Relaxed structures from a DFT study of an N vacancy near the interface of SiO2 on Si3N4

They can include metastable forms and reference structures, such as a clean host or a free molecule. Learned potentials proposed many of the starting structures, and made any amorphous part.

A periodic cell (H11N80O75Si97, charge +1), relaxed in r2SCAN:
263
Lattice="11.3 0 0 0 11.3 0 0.0291 0.0511 25.4063" pbc="T T T"
O 8.294 9.003 0.055
N 1.701 6.439 0.245
O 9.039 5.786 0.339
N 10.605 7.836 0.408
Si 6.748 8.833 0.365
Si 3.054 9.727 0.394
O 10.412 10.609 0.35
O 6.169 10.362 0.474
Si 9.455 2.153 0.732
O 5.047 6.058 0.703
Si 1.056 1.952 0.909
O 10.937 2.811 0.942
Si 6.158 4.901 0.937
N 4.115 8.441 0.907
N 1.529 9.18 0.914
Si 3.495 3.81 1.045
N 8.166 3.055 1.34
N 3.526 11.163 1.266
O 2.522 2.526 1.355
Si 9.996 6.527 1.399
N 5.124 3.609 1.463
Si 5.273 11.05 1.608
Si 1.503 6.011 1.848
Si 10.495 11.076 1.925
N 9.09 0.819 1.951
N 11.198 5.373 1.954
N 6.56 8.122 1.958
N 0.664 0.771 2.104
N 5.986 1.145 2.146
N 2.767 4.913 2.132
Si 7.618 1.654 2.29
N 7.129 5.367 2.317
Si 4.923 8.44 2.496
Si 1.064 8.948 2.58
Si 8.063 3.999 2.803
Si 5.42 2.662 2.86
Si 7.384 6.968 2.946
N 9.171 7.044 2.902
N 10.79 9.657 2.854
N 1.467 7.325 3.035
H 10.007 9.016 2.96
Si 3.298 10.812 2.963
N 4.882 10.103 3.056
Si 11.089 4.457 3.42
H 3.727 6.662 3.391
N 7.009 2.826 3.531
N 1.071 3.261 3.629
Si 2.651 4.024 3.566
N 2.102 9.849 3.584
Si 0.867 1.54 3.674
N 9.57 3.735 3.703
N 4.359 7.373 3.731
N 4.02 2.912 3.872
H 9.995 1.913 4.093
N 10.663 1.229 4.449
N 2.402 0.889 4.497
Si 9.732 6.587 4.521
N 11.239 5.811 4.622
N 6.817 7.254 4.601
N 2.546 5.295 4.672
Si 1.482 6.632 4.672
N 8.481 5.431 5.067
Si 1.917 10.529 5.141
H 7.422 2.43 5.241
Si 5.231 7.014 5.178
Si 3.432 2.26 5.413
Si 9.089 3.905 5.442
N 0.369 10.426 5.724
Si 10.32 0.289 5.795
N 9.313 7.657 5.831
Si 7.824 6.72 5.901
N 8.127 2.59 5.971
N 4.83 5.443 6.026
Si 3.239 4.703 6.093
N 1.943 7.497 6.126
N 3.1 10.019 6.258
N 8.964 10.614 6.256
H 10.926 4.859 6.373
H 5.557 10.597 6.372
N 5.081 8.108 6.55
N 4.212 1.493 6.717
N 10.213 4.197 6.659
Si 3.388 8.381 6.778
Si 9.324 8.994 6.861
Si 4.3 11.059 6.953
N 10.735 0.821 7.344
N 2.205 5.101 7.426
Si 5.805 5.162 7.444
N 7.026 6.435 7.373
Si 0.355 10.605 7.427
Si 7.51 2.4 7.566
N 6.112 3.455 7.685
Si 1.809 6.726 7.747
N 7.723 9.067 7.703
Si 8.008 10.809 7.745
Si 6.361 8.025 7.845
N 6.816 0.784 7.91
N 10.786 9.217 7.938
N 1.657 0.174 8.145
Si 4.714 2.507 8.165
N 0.595 3.096 8.323
Si 10.262 3.735 8.272
N 3.152 7.622 8.323
Si 0.542 1.441 8.454
N 8.946 2.648 8.531
Si 1.955 4.001 8.703
N 4.234 10.795 8.681
N 3.288 3.041 8.922
N 4.91 5.473 8.852
N 0.578 6.903 8.957
Si 5.686 0.3 9.242
N 8.897 11.087 9.187
Si 0.246 8.555 9.32
Si 4.297 6.952 9.442
N 5.634 8.072 9.45
Si 2.615 10.919 9.444
Si 9.418 1.388 9.604
N 10.22 4.812 9.604
H 5.294 4.947 9.632
N 5.124 1.787 9.75
N 1.699 9.509 9.875
N 11.097 1.181 9.994
H 9.367 4.785 10.145
N 1.701 4.778 10.217
Si 0.241 5.696 10.237
N 6.493 10.566 10.281
Si 3.591 2.242 10.464
N 2.43 0.943 10.681
Si 8.072 11.101 10.684
Si 5.876 9.071 10.841
N 10.907 8.651 10.905
N 8.445 1.504 10.989
N 3.865 6.452 11.039
H 8.802 7.017 11.061
Si 0.659 0.81 11.405
Si 2.932 4.983 11.39
Si 1.181 9.176 11.483
N 3.696 3.444 11.733
Si 9.974 7.511 11.795
N 11.169 6.22 11.866
O 7.04 8.683 11.939
N 4.465 9.147 11.891
N 8.72 10.688 12.24
Si 3.771 7.608 12.321
N 0.956 10.635 12.301
N 2.043 7.977 12.407
Si 9.098 1.107 12.503
N 10.794 1.558 12.608
O 2.243 5.389 12.815
O 5.649 4.726 12.941
Si 1.157 6.587 12.966
Si 7.432 9.894 13.007
N 6.098 11.039 13.012
Si 4.574 3.522 13.266
N 9.627 8.138 13.348
Si 4.61 10.234 13.295
H 10.196 8.958 13.54
O 3.272 11.136 13.502
O 5.452 2.223 13.58
O 8.077 1.578 13.694
N 4.669 7.033 13.753
Si 1.72 10.737 13.823
Si 6.028 5.946 13.938
O 7.482 6.728 13.937
Si 6.53 1.111 13.955
Si 0.147 1.886 14.135
O 1.271 3.04 14.123
O 0.844 6.877 14.541
O 0.913 0.545 14.645
O 3.654 3.738 14.622
Si 8.426 7.936 14.552
O 1.578 9.409 14.696
N 7.557 9.422 14.656
N 4.832 9.537 14.877
O 10.325 2.28 15.206
Si 4.524 7.908 15.241
Si 2.277 3.297 15.386
O 6.181 5.152 15.358
O 6.386 0.509 15.466
Si 1.553 8.01 15.488
Si 6.266 10.172 15.629
O 3.069 7.591 15.856
O 9.136 7.82 15.996
O 2.426 1.896 16.243
O 5.672 7.426 16.31
O 1.542 4.399 16.375
Si 6.353 5.996 16.727
Si 10.267 2.081 16.805
O 10.524 5.834 16.811
O 0.837 8.262 16.906
O 8.742 1.706 17.106
O 6.105 9.959 17.237
O 0.071 1.006 17.273
O 7.857 6.111 17.324
Si 9.325 6.821 17.251
Si 1.681 0.944 17.383
Si 0.266 4.728 17.364
O 1.96 10.624 17.494
O 10.655 3.424 17.589
O 5.495 5.225 17.815
Si 1.216 9.301 18.11
O 4.679 2.894 18.384
Si 7.97 1.845 18.507
O 6.845 0.737 18.606
Si 5.811 10.828 18.578
O 4.372 0.253 18.73
O 2.252 1.646 18.736
O 7.271 3.302 18.666
O 9.673 7.534 18.684
O 11.086 9.735 18.748
Si 5.805 3.991 18.795
O 0.723 5.228 18.82
Si 3.823 1.73 19.12
O 2.117 8.481 19.21
O 9.073 1.478 19.628
Si 9.962 8.887 19.556
O 8.537 9.62 19.771
O 5.997 9.909 19.905
O 5.737 4.703 20.245
O 3.872 6.685 20.289
Si 0.772 5.07 20.425
Si 2.517 7.571 20.505
O 3.943 2.195 20.667
O 1.857 3.899 20.692
Si 7.33 9.93 20.824
O 1.33 6.524 20.931
O 10.64 4.641 21.124
O 10.568 8.808 21.078
Si 8.926 1.059 21.183
Si 4.85 5.705 21.156
O 7.6 0.13 21.432
Si 3.137 3.323 21.494
O 10.156 0.125 21.658
O 2.837 8.581 21.751
O 8.885 2.523 21.889
O 3.964 4.63 22.011
O 7.21 8.844 22.021
O 5.799 6.601 22.101
Si 10.753 10.015 22.173
Si 9.989 3.655 22.276
O 1.024 10.349 22.444
O 2.617 2.505 22.768
O 11.207 2.754 22.815
Si 6.775 7.579 22.942
Si 2.099 9.278 22.993
O 8.097 6.735 23.38
Si 1.304 2.97 23.547
O 9.294 4.471 23.493
O 10.024 9.486 23.524
O 1.381 4.653 23.671
O 1.174 8.172 23.753
O 3.617 6.717 23.98
O 3.092 9.874 24.16
Si 8.349 5.455 24.346
Si 2.509 5.569 24.433
N 6.029 8.052 24.435
O 1.288 1.857 24.737
H 9.328 1.734 24.76
O 3.425 4.327 24.941
O 6.936 4.835 24.885
Si 4.649 7.315 25.124
Si 9.855 9.289 25.111
Si 0.954 7.951 25.328

A periodic cell (H11N80O75Si97, charge +1), relaxed in r2SCAN:
263
Lattice="11.3 0 0 0 11.3 0 0.0291 0.0511 25.4063" pbc="T T T"
O 8.302 8.967 0.036
N 1.705 6.399 0.301
Si 6.756 8.767 0.342
Si 3.065 9.696 0.342
O 10.436 10.582 0.282
O 8.927 5.841 0.375
N 10.608 7.81 0.387
O 6.132 10.275 0.362
Si 9.53 2.211 0.681
N 1.522 9.177 0.847
Si 1.125 1.94 0.943
O 11.029 2.83 0.889
O 4.982 5.993 0.85
N 4.092 8.405 0.911
Si 6.089 4.839 1.109
N 3.534 11.157 1.164
N 8.242 3.093 1.33
Si 3.456 3.786 1.31
Si 9.945 6.551 1.396
Si 5.285 11.02 1.497
O 2.529 2.47 1.606
N 9.167 0.845 1.85
N 5.061 3.564 1.801
Si 10.513 11.081 1.849
N 6.116 1.078 1.947
Si 1.446 6.026 1.91
N 6.538 8.107 1.949
N 11.129 5.396 1.963
N 0.674 0.762 2.093
Si 7.702 1.629 2.184
N 2.67 4.907 2.314
N 7.103 5.334 2.432
Si 4.908 8.484 2.487
Si 1.044 8.993 2.511
Si 8.054 3.955 2.828
N 10.776 9.69 2.81
N 9.127 7.095 2.891
H 9.999 9.038 2.891
Si 3.276 10.879 2.882
Si 5.505 2.353 2.992
Si 7.356 6.98 2.969
N 1.354 7.394 3.022
N 4.875 10.16 2.986
Si 10.997 4.531 3.444
N 7.119 2.662 3.519
H 3.62 6.829 3.533
N 2.122 9.84 3.504
Si 0.87 1.587 3.635
N 0.928 3.327 3.702
N 9.52 3.789 3.758
N 4.352 7.485 3.77
Si 2.386 4.216 3.851
H 10.045 2.021 4.135
N 2.594 0.851 4.225
N 10.671 1.261 4.413
Si 9.662 6.662 4.511
N 11.159 5.908 4.631
N 6.83 7.376 4.613
N 2.432 5.638 4.725
Si 1.328 6.859 4.708
Si 3.938 1.928 4.953
N 3.355 3.482 5.05
N 8.428 5.508 5.097
Si 1.974 10.53 5.051
H 7.526 2.396 5.218
Si 5.254 7.178 5.197
Si 9.062 3.995 5.482
N 0.438 10.524 5.674
Si 10.345 0.347 5.771
N 9.308 7.733 5.831
Si 7.813 6.814 5.928
N 8.173 2.627 5.984
Si 3.306 4.972 5.98
N 4.882 5.622 6.025
N 1.857 7.674 6.189
N 3.139 10.085 6.209
N 8.995 10.672 6.244
H 10.833 5.046 6.418
H 5.618 10.624 6.364
N 4.282 1.501 6.598
N 5.096 8.239 6.585
N 10.171 4.333 6.697
Si 3.385 8.469 6.803
Si 9.343 9.062 6.86
Si 4.353 11.091 6.922
N 10.768 0.876 7.316
N 2.285 5.164 7.374
Si 5.827 5.246 7.44
N 7.039 6.526 7.406
Si 0.406 10.671 7.386
Si 7.528 2.458 7.562
N 6.118 3.52 7.618
Si 1.823 6.782 7.741
N 7.747 9.143 7.712
Si 8.046 10.878 7.737
N 6.85 0.842 7.899
Si 6.375 8.115 7.867
N 10.824 9.286 7.903
N 1.689 0.238 8.125
Si 4.729 2.533 8.065
N 0.611 3.167 8.278
Si 10.274 3.8 8.281
N 3.176 7.661 8.323
Si 0.57 1.509 8.424
N 8.963 2.706 8.534
Si 1.992 4.056 8.635
N 4.261 10.843 8.649
N 3.3 3.056 8.835
N 4.931 5.518 8.853
N 0.585 6.946 8.937
Si 5.713 0.353 9.217
N 8.929 11.147 9.185
Si 0.266 8.609 9.29
Si 4.326 6.999 9.443
Si 2.64 10.971 9.419
N 5.647 8.133 9.463
Si 9.445 1.448 9.604
N 10.247 4.849 9.628
H 5.312 4.976 9.622
N 5.147 1.849 9.681
N 1.724 9.556 9.848
N 11.131 1.257 9.974
N 1.749 4.831 10.161
H 9.413 4.806 10.195
Si 0.277 5.737 10.22
N 6.508 10.628 10.278
Si 3.616 2.291 10.402
N 2.465 0.989 10.656
Si 8.093 11.156 10.677
Si 5.893 9.131 10.847
N 10.931 8.696 10.879
N 8.468 1.558 10.985
N 3.895 6.497 11.036
H 8.828 7.056 11.038
Si 0.688 0.86 11.385
Si 2.962 5.023 11.356
Si 1.208 9.217 11.457
N 3.717 3.479 11.689
N 11.198 6.263 11.845
Si 10.001 7.552 11.77
O 7.066 8.734 11.931
N 4.487 9.19 11.9
N 8.74 10.737 12.232
Si 3.792 7.65 12.318
N 0.991 10.679 12.275
N 2.063 8.015 12.387
Si 9.116 1.153 12.499
N 10.815 1.593 12.595
O 2.26 5.413 12.78
O 5.638 4.758 12.923
Si 1.184 6.619 12.942
Si 7.46 9.937 13.004
N 6.119 11.073 13.018
Si 4.571 3.545 13.246
N 9.643 8.168 13.326
Si 4.635 10.266 13.308
H 10.218 8.979 13.535
O 3.293 11.163 13.514
O 5.459 2.255 13.575
O 8.085 1.623 13.684
N 4.677 7.068 13.752
Si 1.738 10.761 13.807
Si 6.031 5.974 13.92
O 7.485 6.757 13.911
Si 6.543 1.149 13.955
Si 0.145 1.899 14.135
O 1.239 3.078 14.161
O 0.874 6.892 14.52
Si 8.441 7.954 14.529
O 0.927 0.564 14.63
O 3.639 3.747 14.601
O 1.58 9.43 14.674
N 7.588 9.45 14.65
N 4.864 9.565 14.889
O 10.293 2.227 15.196
Si 4.541 7.936 15.246
O 6.19 5.169 15.331
Si 2.28 3.3 15.402
O 6.411 0.539 15.467
Si 1.564 8.031 15.47
Si 6.303 10.199 15.632
O 3.081 7.633 15.855
O 9.151 7.806 15.97
O 2.446 1.882 16.229
O 5.678 7.43 16.316
O 1.557 4.378 16.431
Si 6.362 5.994 16.711
Si 10.257 2.039 16.797
O 10.542 5.821 16.793
O 0.824 8.265 16.878
O 8.752 1.623 17.142
Si 9.337 6.806 17.223
O 6.168 9.972 17.241
O 0.09 0.995 17.262
O 7.868 6.1 17.301
Si 1.697 0.926 17.366
Si 0.245 4.698 17.38
O 1.964 10.602 17.491
O 10.612 3.402 17.553
O 5.511 5.198 17.788
Si 1.202 9.284 18.098
O 4.706 2.856 18.351
Si 7.985 1.821 18.541
O 7.294 3.286 18.647
Si 5.837 10.803 18.599
O 4.388 0.214 18.714
O 6.851 0.726 18.683
O 2.274 1.624 18.717
O 9.681 7.512 18.658
O 11.07 9.727 18.729
Si 5.821 3.963 18.767
O 0.62 5.162 18.871
Si 3.847 1.697 19.093
O 2.075 8.432 19.197
Si 9.966 8.854 19.541
O 9.076 1.482 19.682
O 8.536 9.562 19.796
O 6.007 9.872 19.923
O 5.732 4.668 20.22
O 3.823 6.599 20.224
Si 0.729 5.009 20.473
Si 2.485 7.502 20.477
O 3.957 2.167 20.636
O 1.829 3.841 20.693
O 1.299 6.469 20.938
Si 7.334 9.868 20.856
O 10.598 8.753 21.049
Si 4.814 5.654 21.116
Si 8.944 1.006 21.222
O 10.636 4.575 21.254
O 7.629 0.06 21.473
Si 3.127 3.271 21.468
O 10.193 0.07 21.644
O 2.851 8.495 21.722
O 8.915 2.439 21.986
O 3.955 4.575 21.986
O 7.198 8.773 22.05
O 5.721 6.587 22.06
Si 10.776 9.952 22.151
Si 9.988 3.587 22.41
O 1.045 10.269 22.436
O 2.623 2.433 22.731
Si 6.729 7.489 22.939
O 11.216 2.711 22.98
Si 2.12 9.19 22.969
O 8.003 6.565 23.352
O 10.027 9.412 23.485
Si 1.373 2.921 23.592
O 9.243 4.365 23.633
O 1.471 4.59 23.708
O 1.207 8.077 23.736
O 3.659 6.582 24.055
O 3.131 9.792 24.108
Si 8.246 5.367 24.423
N 6.032 7.922 24.467
Si 2.545 5.478 24.552
H 9.378 1.798 24.714
O 1.492 1.843 24.805
O 6.839 4.764 25.026
Si 9.862 9.254 25.076
O 3.391 4.234 25.175
Si 4.652 7.229 25.201
Si 0.964 7.903 25.314

A periodic cell (H11N80O75Si97, charge +2, net moment 1 μB), relaxed in r2SCAN:
263
Lattice="11.3 0 0 0 11.3 0 0.0291 0.0511 25.4063" pbc="T T T"
O 8.323 8.959 0.059
N 1.723 6.393 0.292
Si 6.774 8.758 0.34
Si 3.076 9.69 0.331
O 10.46 10.57 0.272
O 8.926 5.837 0.388
N 10.624 7.803 0.388
O 6.151 10.264 0.364
Si 9.546 2.184 0.646
N 1.536 9.17 0.843
Si 1.134 1.932 0.927
O 11.034 2.818 0.88
O 4.989 5.998 0.861
N 4.107 8.402 0.91
Si 6.087 4.836 1.101
N 3.544 11.151 1.16
N 8.25 3.063 1.29
Si 3.464 3.776 1.301
Si 9.963 6.544 1.388
Si 5.292 11.007 1.489
O 2.531 2.467 1.606
N 9.18 0.827 1.833
N 5.069 3.559 1.799
Si 10.53 11.068 1.835
N 6.12 1.066 1.938
Si 1.468 6.023 1.897
N 11.146 5.395 1.958
N 6.557 8.1 1.96
N 0.685 0.756 2.084
Si 7.711 1.601 2.155
N 2.684 4.9 2.309
N 7.115 5.315 2.431
Si 4.921 8.477 2.482
Si 1.058 8.989 2.501
Si 8.064 3.925 2.767
N 10.789 9.683 2.808
N 9.142 7.063 2.914
H 10.01 9.033 2.874
Si 3.287 10.869 2.873
Si 5.52 2.344 2.979
Si 7.374 6.96 2.954
N 1.373 7.389 3.012
N 4.885 10.151 2.985
Si 11.011 4.54 3.432
N 7.143 2.646 3.496
H 3.673 6.793 3.519
N 2.131 9.836 3.502
Si 0.881 1.588 3.618
N 0.929 3.331 3.706
N 9.512 3.817 3.735
Si 2.397 4.214 3.843
N 4.382 7.469 3.771
H 10.028 1.976 4.064
N 2.602 0.852 4.218
N 10.674 1.26 4.393
Si 9.701 6.687 4.531
N 11.185 5.911 4.639
N 6.868 7.278 4.629
N 2.453 5.638 4.718
Si 1.359 6.865 4.692
Si 3.947 1.925 4.946
N 3.359 3.478 5.049
Si 1.983 10.537 5.041
H 7.51 2.363 5.205
N 8.519 5.506 5.239
Si 5.267 7.145 5.202
Si 9.068 3.92 5.436
N 0.446 10.538 5.668
Si 10.349 0.354 5.754
N 9.323 7.761 5.841
N 8.156 2.6 5.973
Si 3.312 4.965 5.977
N 4.887 5.615 6.041
Si 7.846 6.836 5.986
N 1.872 7.686 6.171
N 3.147 10.097 6.206
N 8.997 10.691 6.245
H 10.923 4.936 6.32
H 5.622 10.621 6.386
N 4.289 1.506 6.595
N 10.231 4.26 6.637
N 5.116 8.234 6.569
Si 3.398 8.481 6.784
Si 9.358 9.092 6.872
Si 4.354 11.101 6.929
N 10.775 0.904 7.293
N 2.276 5.177 7.361
N 7.043 6.538 7.439
Si 0.419 10.694 7.375
Si 5.828 5.252 7.461
Si 7.51 2.462 7.56
N 6.113 3.527 7.616
Si 1.828 6.804 7.726
N 7.756 9.157 7.716
Si 8.047 10.896 7.741
N 6.847 0.853 7.903
Si 6.381 8.132 7.884
N 10.832 9.316 7.902
N 1.69 0.267 8.124
Si 4.715 2.541 8.061
N 0.579 3.208 8.268
Si 10.245 3.831 8.287
N 3.19 7.673 8.305
Si 0.562 1.527 8.411
N 8.947 2.737 8.524
Si 1.993 4.088 8.634
N 4.256 10.858 8.654
N 3.277 3.062 8.824
N 4.925 5.526 8.865
N 0.594 6.973 8.921
Si 5.705 0.369 9.225
N 8.935 11.179 9.184
Si 0.274 8.636 9.289
Si 4.325 7.015 9.449
Si 2.637 10.993 9.424
N 5.645 8.151 9.467
Si 9.436 1.482 9.608
N 10.22 4.916 9.59
H 5.296 4.984 9.641
N 5.134 1.867 9.676
N 1.727 9.575 9.841
N 11.132 1.31 9.964
N 1.73 4.844 10.155
H 9.381 4.9 10.153
Si 0.271 5.776 10.209
N 6.512 10.643 10.271
Si 3.607 2.311 10.406
N 2.456 1.011 10.654
Si 8.091 11.179 10.682
N 10.93 8.719 10.869
Si 5.891 9.151 10.857
N 8.463 1.585 10.985
N 3.877 6.515 11.032
H 8.822 7.088 11.021
Si 0.683 0.887 11.391
Si 2.95 5.04 11.36
Si 1.206 9.238 11.456
N 3.706 3.499 11.683
N 11.188 6.287 11.828
Si 9.99 7.581 11.764
O 7.071 8.757 11.928
N 4.483 9.207 11.897
N 8.738 10.764 12.232
Si 3.786 7.668 12.321
N 0.986 10.701 12.265
N 2.055 8.031 12.378
Si 9.11 1.181 12.504
N 10.812 1.621 12.588
O 2.24 5.428 12.774
O 5.627 4.778 12.913
Si 1.171 6.639 12.94
Si 7.46 9.957 13.01
N 6.117 11.091 13.011
Si 4.566 3.564 13.249
N 9.635 8.19 13.318
Si 4.633 10.284 13.312
H 10.226 8.985 13.546
O 3.288 11.177 13.505
O 5.45 2.269 13.562
O 8.075 1.649 13.68
N 4.669 7.085 13.746
Si 1.733 10.778 13.806
Si 6.026 5.991 13.916
O 7.477 6.777 13.898
Si 6.535 1.167 13.955
Si 0.14 1.92 14.137
O 1.236 3.097 14.159
O 0.859 6.913 14.512
Si 8.435 7.968 14.528
O 0.918 0.58 14.62
O 3.631 3.766 14.596
O 1.569 9.443 14.661
N 7.586 9.468 14.651
N 4.862 9.579 14.887
O 10.282 2.237 15.191
Si 4.535 7.951 15.246
O 6.187 5.183 15.322
Si 2.276 3.314 15.405
O 6.403 0.554 15.463
Si 1.553 8.048 15.468
Si 6.301 10.214 15.638
O 3.071 7.647 15.844
O 9.155 7.815 15.959
O 2.444 1.891 16.219
O 5.673 7.44 16.308
O 1.554 4.39 16.432
Si 6.359 6.004 16.707
Si 10.252 2.046 16.795
O 10.543 5.833 16.79
O 0.817 8.283 16.874
O 8.751 1.622 17.142
Si 9.337 6.818 17.218
O 6.168 9.982 17.242
O 0.091 1.007 17.252
O 7.866 6.115 17.291
Si 1.698 0.937 17.363
Si 0.24 4.707 17.381
O 10.605 3.412 17.547
O 1.964 10.613 17.484
O 5.511 5.204 17.781
Si 1.202 9.298 18.097
O 4.71 2.86 18.337
Si 7.985 1.826 18.542
O 7.297 3.293 18.641
Si 5.836 10.81 18.604
O 4.386 0.218 18.712
O 6.85 0.732 18.69
O 2.277 1.636 18.71
O 9.68 7.526 18.65
O 11.071 9.742 18.73
Si 5.823 3.967 18.759
O 0.613 5.167 18.873
Si 3.851 1.705 19.084
O 2.076 8.438 19.189
Si 9.967 8.865 19.537
O 9.075 1.49 19.686
O 8.539 9.572 19.799
O 6.007 9.876 19.926
O 5.731 4.67 20.213
O 3.83 6.609 20.221
Si 0.731 5.015 20.474
Si 2.489 7.507 20.467
O 3.966 2.179 20.626
O 1.828 3.846 20.695
O 1.306 6.475 20.936
Si 7.335 9.875 20.857
O 10.604 8.758 21.043
Si 4.819 5.659 21.109
Si 8.942 1.011 21.224
O 10.64 4.583 21.263
O 7.628 0.065 21.479
Si 3.135 3.278 21.459
O 10.191 0.075 21.652
O 2.854 8.503 21.714
O 8.916 2.443 21.993
O 3.955 4.584 21.984
O 5.731 6.584 22.061
O 7.205 8.776 22.052
Si 10.777 9.956 22.145
Si 9.993 3.587 22.409
O 1.044 10.274 22.445
O 2.636 2.433 22.722
Si 6.742 7.487 22.93
O 11.22 2.707 22.98
Si 2.124 9.193 22.958
O 8.017 6.565 23.354
O 10.028 9.401 23.479
Si 1.382 2.914 23.576
O 9.256 4.359 23.648
O 1.481 4.583 23.709
O 1.216 8.075 23.73
O 3.676 6.579 24.052
O 3.141 9.785 24.103
Si 8.255 5.365 24.421
Si 2.562 5.471 24.537
N 6.051 7.912 24.471
H 9.405 1.76 24.684
O 1.507 1.837 24.794
O 6.845 4.766 25.028
Si 9.875 9.245 25.066
O 3.411 4.232 25.171
Si 4.666 7.225 25.195
Si 0.979 7.896 25.304
